Relaxed crystal structures

Ni3Sb4O6F6 (I-43m), relaxed in r2SCAN+U:
{"group": "I-43m", "cell": {"a": 8.103}, "sites": [["Ni", "6b", 0, 0.5, 0.5], ["Sb", "8c", 0.1622, 0.1622, 0.1622], ["O", "12e", 0.251, 0, 0], ["F", "12d", 0.25, 0.5, 0]]}

CsNi2OF5 (I-4m2), relaxed in r2SCAN+U:
{"group": "I-4m2", "cell": {"a": 7.067, "c": 10.389}, "sites": [["Cs", "2b", 0, 0, 0.5], ["Cs", "2d", 0, 0.5, 0.75], ["Ni", "8i", 0, 0.2435, 0.1263], ["O", "4e", 0, 0, 0.1833], ["F", "4f", 0, 0.5, 0.0672], ["F", "8g", 0.1981, 0.1981, 0], ["F", "8h", 0.2005, 0.7005, 0.25]]}

NiRhOF7 (C2/m), relaxed in r2SCAN+U:
{"group": "C2/m", "cell": {"a": 8.89, "b": 6.502, "c": 9.602, "beta": 104.41}, "sites": [["Ni", "4i", 0.1354, 0, 0.1168], ["Rh", "4i", 0.7727, 0, 0.2372], ["F", "4i", 0.7389, 0, 0.0331], ["F", "4i", 0.9913, 0, 0.253], ["F", "4i", 0.5644, 0, 0.2239], ["F", "4i", 0.8126, 0, 0.4345], ["F", "8j", 0.7753, 0.2949, 0.2394], ["F", "4g", 0, 0.1982, 0], ["O", "4h", 0, 0.4096, 0.5]]}

NiRuOF7 (C2/m), relaxed in r2SCAN+U:
{"group": "C2/m", "cell": {"a": 8.88, "b": 6.561, "c": 9.772, "beta": 104.13}, "sites": [["Ni", "4i", 0.1349, 0, 0.1137], ["Ru", "4i", 0.7755, 0, 0.2333], ["F", "4i", 0.7358, 0, 0.0327], ["F", "4i", 0.9953, 0, 0.2517], ["F", "4i", 0.5675, 0, 0.2207], ["F", "4i", 0.8153, 0, 0.4257], ["F", "8j", 0.7781, 0.289, 0.2316], ["F", "4g", 0, 0.1976, 0], ["O", "4h", 0, 0.4086, 0.5]]}

NiRuOF6 (Cm), relaxed in r2SCAN+U:
{"group": "Cm", "cell": {"a": 8.838, "b": 6.599, "c": 8.622, "beta": 85.85}, "sites": [["Ni", "2a", 0.1063, 0, 0.125], ["Ni", "2a", 0.918, 0, 0.8755], ["Ru", "2a", 0.7034, 0, 0.2564], ["Ru", "2a", 0.3363, 0, 0.7368], ["F", "2a", 0.7326, 0, 0.0363], ["F", "2a", 0.9173, 0, 0.2798], ["F", "2a", 0.4989, 0, 0.2429], ["F", "2a", 0.6747, 0, 0.4692], ["F", "4b", 0.7068, 0.287, 0.2561], ["F", "2a", 0.2769, 0, 0.963], ["F", "2a", 0.1092, 0, 0.7364], ["F", "4b", 0.3216, 0.2916, 0.743], ["F", "4b", 0.0041, 0.1988, 0.0065], ["O", "2a", 0.5148, 0, 0.7825], ["O", "2a", 0.3334, 0, 0.5429]]}
